Relaxed structures from a DFT study of randomly placed C vacancies in TaC (Fm-3m); 2.9 per 100 lattice sites, or 6% of the C sites

They can include metastable forms, forms that only their symmetry keeps from distorting, and reference structures, such as a clean host or a free molecule. Many lattices were held, and may come from another functional. Learned potentials proposed many of the starting structures, and made any amorphous part.

A periodic cell (98 C and 104 Ta atoms), relaxed in PBEsol with the lattice free:
202
Lattice="6.6574 -8.8764 6.653 -11.088 -6.6529 -0.0019 4.437 -6.6591 -11.0895" pbc="T T T"
Ta -2.222 -11.085 -8.96
C -4.435 -15.524 -8.884
Ta -4.433 -13.275 -8.855
C -2.222 -13.305 -8.859
C -4.422 -11.077 -8.873
C -0.014 -11.093 -8.871
Ta 2.204 -11.091 -8.887
C -2.223 -8.874 -8.868
Ta -0.018 -8.893 -8.851
C 2.215 -8.875 -8.873
Ta 4.435 -8.883 -8.875
Ta 2.234 -6.664 -8.861
C 4.444 -6.658 -8.857
Ta -0.009 -13.286 -8.848
Ta -2.194 -17.717 -6.658
Ta -4.426 -15.52 -6.67
Ta 0.015 -15.528 -6.7
Ta -2.2 -13.39 -6.65
C -4.425 -13.296 -6.651
Ta 6.658 -13.308 -6.664
Ta -4.514 -11.092 -6.679
Ta 0.082 -11.108 -6.668
C 2.216 -11.097 -6.653
Ta 4.415 -11.1 -6.66
C 6.647 -11.087 -6.672
C -4.424 -8.863 -6.672
Ta 2.205 -8.854 -6.678
Ta -2.196 -8.792 -6.664
Ta 2.224 -4.44 -6.709
C 0.014 -17.737 -6.65
C -2.205 -15.522 -6.647
C 2.215 -15.543 -6.641
C -0.003 -13.315 -6.646
Ta 2.193 -13.346 -6.629
C 4.431 -13.319 -6.648
C -6.658 -11.089 -6.646
C -0.001 -8.88 -6.65
C 4.433 -8.875 -6.649
Ta 0.019 -6.652 -6.646
Ta 4.429 -6.655 -6.626
C 2.219 -6.647 -6.641
C -6.656 -8.877 -4.452
C -4.425 -6.653 -4.451
Ta -0.007 -22.157 -4.433
Ta 2.229 -20.027 -4.427
C 0.01 -19.947 -4.442
Ta -0.051 -17.8 -4.439
Ta 4.503 -17.76 -4.425
C -2.191 -17.739 -4.435
C 6.65 -17.744 -4.442
C -4.418 -15.534 -4.435
Ta -2.281 -15.506 -4.434
Ta 2.273 -15.495 -4.439
C 4.42 -15.541 -4.436
Ta 6.633 -15.52 -4.43
C 8.859 -15.532 -4.436
Ta -4.423 -13.295 -4.433
C -2.217 -13.302 -4.45
C 2.214 -13.335 -4.424
Ta 4.434 -13.319 -4.429
C 6.659 -13.315 -4.436
Ta 8.882 -13.315 -4.447
Ta -0.017 -13.229 -4.442
Ta -6.577 -11.09 -4.412
C -4.434 -11.08 -4.446
Ta -2.233 -11.099 -4.359
C -0.017 -11.095 -4.441
Ta 2.212 -11.093 -4.419
C 4.454 -11.097 -4.434
Ta 6.696 -11.114 -4.447
Ta -4.433 -8.862 -4.441
C -2.222 -8.882 -4.448
Ta -0.023 -8.893 -4.44
C 2.228 -8.874 -4.435
Ta 4.47 -8.871 -4.423
Ta -2.218 -6.661 -4.433
C 0.003 -6.671 -4.437
Ta 2.213 -6.729 -4.425
C 4.437 -6.655 -4.431
Ta -0.068 -4.44 -4.427
Ta -2.202 -13.329 -2.261
Ta 2.21 -13.327 -2.296
Ta 4.424 -6.648 -2.301
Ta 0.03 -19.949 -2.236
Ta 2.223 -17.758 -2.173
Ta -2.192 -17.734 -2.218
C 0.014 -17.733 -2.236
Ta -4.439 -15.524 -2.191
C -2.205 -15.532 -2.231
Ta 0.03 -15.518 -2.158
C 2.216 -15.541 -2.229
Ta 4.401 -15.544 -2.225
C 6.652 -15.54 -2.215
C -4.436 -13.317 -2.215
C 0.003 -13.325 -2.224
C 4.424 -13.317 -2.209
Ta 6.641 -13.308 -2.22
C 8.874 -13.313 -2.213
C -6.66 -11.102 -2.219
Ta -4.464 -11.108 -2.195
C -2.219 -11.091 -2.219
Ta 0.031 -11.129 -2.208
C 2.226 -11.103 -2.208
Ta 4.428 -11.097 -2.211
C 6.658 -11.091 -2.219
C -8.866 -8.88 -2.229
Ta -6.663 -8.907 -2.245
C -4.439 -8.875 -2.22
Ta -2.218 -8.865 -2.233
C 0.007 -8.879 -2.223
Ta 2.233 -8.869 -2.197
C 4.442 -8.868 -2.214
C -6.656 -6.662 -2.228
Ta -4.439 -6.66 -2.238
C -2.208 -6.657 -2.219
C 2.226 -6.663 -2.218
Ta 0.026 -6.63 -2.243
Ta -2.201 -4.437 -2.216
C 0.013 -4.435 -2.225
Ta 0.017 -2.24 -2.237
Ta 2.23 -4.452 -2.14
C -2.216 -17.764 0.002
Ta -0.006 -17.752 -0.021
Ta -2.217 -15.562 -0.019
Ta 2.218 -15.589 -0.011
C -4.435 -15.528 -0.001
C 0.006 -15.527 -0.015
C 4.44 -15.527 -0.003
Ta -4.345 -13.306 -0.006
C -2.214 -13.315 -0.002
Ta -0.084 -13.305 -0.01
Ta 4.516 -13.317 -0.012
C 6.664 -13.316 0.004
C -4.438 -11.101 0.01
Ta -2.217 -11.077 -0.01
C 0.002 -11.098 0.001
C 4.437 -11.105 -0.005
Ta 6.663 -11.1 0.02
Ta -6.653 -11.036 -0.018
Ta 2.218 -11.027 0.007
Ta 4.444 -8.956 -0.002
Ta -8.882 -8.871 -0.022
C -6.65 -8.884 -0.003
Ta -4.426 -8.891 0.001
C -2.21 -8.87 0.008
Ta 0.006 -8.893 -0.005
C 2.226 -8.879 0.002
Ta -6.637 -6.661 0.011
C -4.418 -6.669 -0.001
C 0.009 -6.668 -0.003
Ta 2.153 -6.669 -0.008
C -8.871 -6.647 0
Ta -2.203 -6.643 -0.004
C -6.657 -4.443 -0.005
Ta -4.443 -4.446 0.005
C -2.213 -4.436 -0.006
Ta 0.018 -4.432 -0.009
C 2.228 -4.441 -0.004
Ta -2.234 -2.227 0.012
C -0.014 -2.199 -0.006
Ta -2.213 -17.689 2.224
Ta -4.459 -15.53 2.2
C -2.212 -15.543 2.212
Ta 0.033 -15.525 2.192
C -4.435 -13.32 2.213
Ta -2.209 -13.33 2.248
C 0.014 -13.323 2.219
C 4.439 -13.317 2.211
C -6.651 -11.088 2.209
Ta -4.45 -11.119 2.23
C -2.215 -11.099 2.225
Ta 0.021 -11.114 2.217
C 2.229 -11.099 2.207
Ta 4.444 -11.092 2.207
C 6.66 -11.095 2.219
Ta -6.656 -8.872 2.231
C -4.43 -8.871 2.229
Ta -2.21 -8.872 2.247
C 0.008 -8.878 2.223
Ta 2.235 -8.867 2.21
C 4.436 -8.87 2.216
C -2.214 -6.658 2.23
C 2.229 -6.664 2.207
Ta 0.02 -6.642 2.232
Ta 2.236 -4.458 2.195
C 0.004 -4.432 2.213
Ta 2.231 -13.318 2.272
Ta 4.429 -6.651 2.286
C -4.428 -15.531 4.428
Ta -2.217 -15.531 4.433
Ta -4.417 -13.286 4.435
C -2.212 -13.312 4.449
C 2.224 -13.317 4.428
Ta -2.212 -11.089 4.394
C -0.005 -11.09 4.438
Ta 2.204 -11.092 4.405
C 4.44 -11.094 4.436
Ta -0.018 -8.893 4.44
C 2.215 -8.874 4.43
Ta 4.45 -8.882 4.425
C 4.443 -6.645 4.433
Ta -0.009 -13.295 4.45

A periodic cell (98 C and 104 Ta atoms), relaxed in PBEsol with the lattice free:
202
Lattice="-11.079 0.0005 -6.646 -4.4402 8.872 8.875 4.4388 8.8702 -8.8739" pbc="T T T"
C -6.634 8.882 -13.3
Ta -4.485 8.878 -13.308
C -8.839 4.435 -11.072
C -6.633 6.648 -11.08
Ta -4.397 6.641 -11.121
Ta -8.865 6.656 -11.063
C -8.851 8.875 -11.083
Ta -6.648 8.859 -11.088
C -4.427 8.87 -11.09
C 0.007 8.87 -11.092
C -6.644 11.087 -11.077
Ta -4.414 11.096 -11.081
Ta -2.205 8.876 -11.042
Ta -8.873 11.092 -11.028
Ta -8.918 4.424 -8.862
C -8.853 6.648 -8.861
Ta -6.645 6.713 -8.874
C -4.433 6.65 -8.887
Ta -2.221 6.661 -8.884
Ta -8.86 8.874 -8.862
C -6.643 8.861 -8.867
Ta -4.438 8.866 -8.874
C -2.21 8.872 -8.887
Ta 0.028 8.883 -8.869
C 2.233 8.878 -8.863
C -8.857 11.094 -8.869
Ta -6.637 11.084 -8.927
C -4.426 11.08 -8.864
Ta -2.2 11.098 -8.897
Ta -8.853 13.238 -8.844
C -6.654 13.316 -8.848
C -8.866 4.435 -6.657
C -4.428 4.441 -6.671
Ta -2.215 4.427 -6.656
Ta -4.441 6.649 -6.654
C -2.213 6.649 -6.658
Ta -8.849 6.651 -6.653
C -6.641 6.654 -6.657
C 2.227 6.663 -6.652
Ta 2.227 8.821 -6.65
C -8.864 8.877 -6.655
C -4.425 8.874 -6.663
Ta -2.203 8.855 -6.665
C 0.014 8.879 -6.656
C -2.22 11.09 -6.655
Ta -0.059 11.09 -6.653
Ta -11.039 13.325 -6.655
Ta -2.234 13.327 -6.661
Ta -6.659 13.369 -6.701
C -11.061 15.528 -6.652
C -11.075 2.214 -6.635
Ta -8.846 2.212 -6.64
C -6.652 2.211 -6.647
Ta -6.644 4.443 -6.599
C -11.076 6.65 -6.639
Ta 0.009 6.665 -6.645
Ta -6.65 8.806 -6.649
Ta -11.07 8.859 -6.647
C -11.061 11.089 -6.646
Ta -8.902 11.102 -6.634
Ta -4.38 11.1 -6.64
C -8.851 13.31 -6.646
C -4.448 13.302 -6.645
C -6.661 15.517 -6.648
Ta -8.838 15.517 -6.543
Ta -4.427 4.413 -4.46
Ta -4.45 8.9 -4.452
Ta -11.022 2.232 -4.422
C -8.869 2.21 -4.424
C -4.442 2.21 -4.431
Ta -6.645 2.276 -4.442
C -11.092 4.427 -4.405
Ta -8.881 4.43 -4.446
C -6.654 4.435 -4.446
C -2.204 4.438 -4.436
Ta 0.036 4.435 -4.447
Ta -11.085 6.632 -4.408
C -8.867 6.658 -4.432
Ta -6.635 6.678 -4.434
C -4.423 6.656 -4.435
Ta -2.204 6.661 -4.436
C 0.001 6.657 -4.433
C -11.075 8.861 -4.415
Ta -8.843 8.896 -4.445
C -6.648 8.882 -4.433
C -2.214 8.869 -4.444
Ta 0.029 8.88 -4.446
Ta -6.649 11.033 -4.388
Ta -11.061 11.078 -4.405
C -8.857 11.091 -4.434
C -4.441 11.096 -4.442
Ta -2.235 11.081 -4.417
C -0.011 11.092 -4.443
C -11.045 13.311 -4.412
Ta -8.864 13.288 -4.441
Ta -4.433 13.296 -4.444
C -2.241 13.309 -4.436
Ta 0.027 13.308 -4.442
C 2.207 13.308 -4.425
Ta -11.065 15.538 -4.43
C -8.853 15.527 -4.427
Ta -6.637 15.522 -4.421
C -4.435 15.526 -4.427
Ta -11.083 13.308 -2.255
C -6.655 2.213 -2.229
Ta -4.452 2.211 -2.218
C -2.216 2.223 -2.205
Ta 0.012 2.201 -2.205
Ta -11.123 4.444 -2.182
C -8.873 4.436 -2.205
Ta -6.629 4.422 -2.215
C -4.419 4.437 -2.219
C 0.01 4.43 -2.214
Ta -2.219 4.452 -2.196
Ta -8.878 6.641 -2.223
C -11.086 6.66 -2.195
C -6.659 6.651 -2.216
Ta -4.433 6.655 -2.217
C -2.21 6.657 -2.208
Ta 0.017 6.655 -2.224
Ta -11.107 8.872 -2.191
C -8.87 8.872 -2.212
Ta -6.634 8.872 -2.215
C -4.429 8.873 -2.218
Ta -2.231 8.867 -2.218
C -0.002 8.875 -2.22
Ta -13.292 11.089 -2.212
C -11.073 11.088 -2.194
Ta -8.863 11.111 -2.232
C -6.656 11.087 -2.235
Ta -4.453 11.098 -2.242
C -2.219 11.086 -2.21
Ta 0.006 11.107 -2.236
C -8.869 13.31 -2.214
Ta -6.649 13.317 -2.19
C -4.433 13.312 -2.219
Ta -2.222 13.3 -2.215
C 0.005 13.317 -2.215
C -6.642 15.532 -2.221
Ta -4.456 15.529 -2.243
C -2.21 15.522 -2.216
Ta -0.045 15.52 -2.213
C -4.437 2.219 0.004
Ta -2.226 2.218 -0.049
Ta -8.9 4.416 0.036
C -6.657 4.44 -0.007
Ta -4.409 4.424 0.027
C -2.208 4.43 0.011
Ta -0.013 4.427 0.02
Ta -2.233 6.641 0.011
Ta -11.017 6.654 0.006
C -8.877 6.656 0.01
Ta -6.659 6.652 0.001
C -4.451 6.652 0.005
Ta -13.309 8.938 0.02
C -11.091 8.872 0.024
Ta -8.874 8.892 0.029
C -6.654 8.866 -0.002
Ta -4.418 8.876 0.01
C -2.206 8.866 0.007
Ta -11.08 11.028 0.015
C -13.295 11.086 0.011
C -8.872 11.096 -0.004
Ta -6.649 11.077 -0.011
C -4.429 11.088 -0.006
Ta -2.219 11.087 0.009
Ta -8.815 13.307 0.002
C -6.665 13.31 -0.021
Ta -4.438 13.303 -0.01
C -2.208 13.313 0.01
C -4.429 15.527 -0.003
Ta -2.204 15.54 0.003
C -4.452 4.43 2.231
Ta -2.23 4.474 2.216
Ta -4.428 6.639 2.23
C -2.217 6.636 2.239
C -6.664 6.661 2.221
Ta -15.513 8.874 2.224
C -13.303 8.866 2.23
Ta -11.094 8.856 2.165
C -8.877 8.872 2.231
Ta -6.659 8.88 2.217
C -4.449 8.867 2.227
Ta -2.236 8.878 2.232
Ta -8.899 11.102 2.228
C -6.659 11.092 2.219
Ta -4.424 11.09 2.228
C -2.203 11.092 2.219
C -4.434 13.315 2.214
Ta -2.225 13.309 2.241
Ta -8.916 6.638 2.265
Ta -2.222 6.646 4.394
Ta -6.663 6.655 4.437
C -4.441 6.651 4.448
Ta -8.831 8.881 4.431
C -6.668 8.873 4.444
Ta -4.427 8.861 4.441
C -2.232 8.865 4.447
Ta -6.673 11.096 4.443
C -4.443 11.085 4.447
Ta -6.664 8.867 6.676
C -4.438 8.863 6.66

A periodic cell (98 C and 104 Ta atoms), relaxed in PBEsol with the lattice free:
202
Lattice="-0.0029 -8.8776 8.8738 -4.435 8.8803 8.878 -13.2901 -2.2187 -2.2134" pbc="T T T"
C -13.298 -2.221 -0.004
Ta -11.071 -2.224 0.005
C -8.861 -2.214 0.005
Ta -6.657 -2.208 0.026
C -11.082 -0.004 0.002
C -6.652 0.012 0.016
Ta -4.431 0.002 0.011
C -2.213 -0.005 -0.005
C -13.307 -4.45 2.228
Ta -11.103 -4.447 2.23
C -8.87 -4.439 2.226
Ta -6.631 -4.416 2.246
Ta -13.313 -2.234 2.223
C -11.078 -2.223 2.223
Ta -8.841 -2.219 2.213
C -6.639 -2.202 2.243
Ta -4.433 -2.221 2.181
C -2.228 -2.229 2.216
Ta -0.019 -2.21 2.232
C -13.307 -0.007 2.218
Ta -11.101 0 2.224
C -8.87 0.01 2.226
C -4.432 0.007 2.233
Ta -2.247 -0.005 2.242
C -11.076 2.22 2.222
C -2.229 2.211 2.217
Ta -6.624 0.023 2.264
Ta -11.027 -6.664 4.438
C -8.871 -6.658 4.445
Ta -4.43 -4.519 4.431
Ta -13.307 -4.381 4.442
C -11.086 -4.443 4.437
C -6.645 -4.428 4.449
C -2.216 -4.446 4.443
C -13.286 -2.228 4.446
Ta -11.058 -2.227 4.438
C -8.846 -2.21 4.448
Ta -2.153 -2.248 4.448
C -11.074 -0.001 4.443
Ta -8.843 0.002 4.437
Ta -4.435 0.001 4.436
C -2.238 -0.014 4.428
Ta -15.512 2.201 4.43
C -13.287 2.216 4.433
C -8.846 2.227 4.444
Ta -6.69 2.238 4.442
Ta -2.16 2.222 4.435
C -15.509 4.441 4.445
C -11.067 4.441 4.446
C -2.231 4.432 4.431
Ta -6.658 -6.645 4.451
Ta -8.867 -4.431 4.46
Ta -6.697 -2.213 4.463
Ta -13.307 -0.002 4.452
C -6.633 0.011 4.456
Ta -11.073 2.219 4.451
Ta -13.292 4.432 4.456
C -13.298 -8.87 6.639
Ta -11.085 -8.863 6.648
C -11.089 -6.657 6.649
Ta -11.079 -4.452 6.638
Ta -6.623 -4.435 6.588
Ta -2.312 -4.44 6.637
C -2.228 -2.223 6.646
Ta -15.49 0.005 6.64
Ta -6.621 0.001 6.645
Ta -2.253 -0.004 6.616
Ta -13.288 2.223 6.65
C -2.231 2.21 6.645
Ta -6.63 4.433 6.624
C -8.857 -8.873 6.66
Ta -6.628 -8.865 6.654
Ta -13.299 -6.661 6.714
Ta -8.88 -6.652 6.678
Ta -4.423 -6.656 6.683
C -6.655 -6.647 6.67
C -2.21 -6.647 6.659
C -13.3 -4.444 6.65
C -8.85 -4.44 6.672
C -4.437 -4.441 6.666
Ta -13.286 -2.228 6.66
C -11.073 -2.221 6.659
Ta -8.857 -2.223 6.692
C -6.643 -2.214 6.679
Ta -4.432 -2.224 6.737
C -13.292 -0.006 6.663
Ta -11.088 0.01 6.665
C -8.86 0.003 6.67
C -4.431 -0.002 6.655
C -15.513 2.221 6.659
C -11.067 2.224 6.664
Ta -8.846 2.228 6.674
C -6.64 2.22 6.657
Ta -4.436 2.23 6.7
Ta -15.492 4.435 6.659
C -13.294 4.443 6.662
Ta -11.093 4.438 6.666
C -8.862 4.447 6.664
C -4.426 4.449 6.654
C -15.509 6.661 6.664
Ta -13.301 6.668 6.669
C -11.077 6.665 6.673
Ta -6.66 -2.176 8.826
Ta -2.216 -2.222 8.842
Ta -13.304 -8.889 8.853
Ta -8.876 -8.86 8.889
C -13.307 -6.657 8.868
Ta -11.066 -6.669 8.862
Ta -6.655 -6.714 8.883
C -4.436 -6.656 8.886
Ta -2.213 -6.652 8.865
C -8.858 -6.646 8.878
Ta -13.286 -4.436 8.863
C -11.073 -4.438 8.877
Ta -8.92 -4.426 8.881
Ta -4.388 -4.428 8.893
C -2.232 -4.437 8.869
Ta -15.536 -2.204 8.875
C -13.292 -2.215 8.88
Ta -11.051 -2.207 8.877
C -8.846 -2.228 8.891
C -4.442 -2.221 8.871
C -15.515 0.003 8.876
Ta -13.301 0.013 8.883
C -11.075 0.006 8.882
Ta -8.853 -0.031 8.91
C -6.65 -0.021 8.895
Ta -4.44 -0.023 8.89
C -2.216 -0.002 8.867
Ta -15.488 2.223 8.89
C -13.291 2.221 8.876
Ta -11.09 2.229 8.879
C -8.872 2.212 8.883
Ta -6.655 2.202 8.877
C -4.429 2.211 8.866
C -15.519 4.441 8.884
Ta -13.294 4.433 8.873
C -6.651 4.426 8.871
Ta -4.44 4.443 8.874
C -11.076 4.451 8.897
Ta -8.863 4.451 8.9
Ta -6.645 6.649 8.86
C -8.869 6.667 8.891
C -4.429 6.665 8.873
Ta -4.446 -6.639 11.024
Ta -13.309 -6.65 11.092
Ta -8.841 -6.632 11.081
C -6.643 -6.644 11.106
Ta -15.521 -4.459 11.107
Ta -2.265 -4.464 11.108
C -13.29 -4.434 11.09
Ta -11.046 -4.442 11.11
C -8.838 -4.427 11.087
C -4.45 -4.431 11.092
C -15.515 -2.222 11.095
Ta -13.301 -2.205 11.103
C -11.068 -2.217 11.099
Ta -8.894 -2.217 11.105
Ta -4.406 -2.223 11.074
C -2.232 -2.218 11.082
Ta -15.532 0.023 11.11
C -13.289 0.004 11.097
Ta -11.045 0.006 11.093
C -8.846 0 11.111
Ta -6.651 0.046 11.071
C -4.449 -0.012 11.097
C -15.522 2.225 11.104
Ta -13.313 2.22 11.093
C -11.087 2.231 11.103
Ta -8.86 2.209 11.099
C -6.649 2.202 11.098
Ta -4.444 2.188 11.11
C -8.871 4.436 11.105
Ta -6.681 4.432 11.119
C -4.436 4.432 11.092
Ta -6.641 -4.499 11.158
Ta -4.433 4.425 13.239
Ta -8.851 -4.403 13.295
C -6.646 -4.411 13.298
Ta -4.439 -4.344 13.3
Ta -15.514 -2.198 13.324
C -13.282 -2.221 13.32
Ta -11.05 -2.225 13.325
C -8.851 -2.199 13.32
C -4.447 -2.21 13.292
C -15.517 0.013 13.32
Ta -13.315 -0.008 13.317
C -11.066 0.006 13.319
Ta -8.893 0.009 13.308
Ta -4.377 -0.008 13.301
C -8.864 2.221 13.331
C -4.442 2.21 13.308
Ta -6.63 2.295 13.334
Ta -6.659 -2.245 13.369
Ta -17.716 -2.205 15.519
Ta -8.858 -2.213 15.524
C -6.649 -2.216 15.521
Ta -4.441 -2.207 15.504
C -8.863 0.009 15.535
C -4.445 0.003 15.52
Ta -4.438 2.145 15.509
Ta -6.666 0.025 15.58
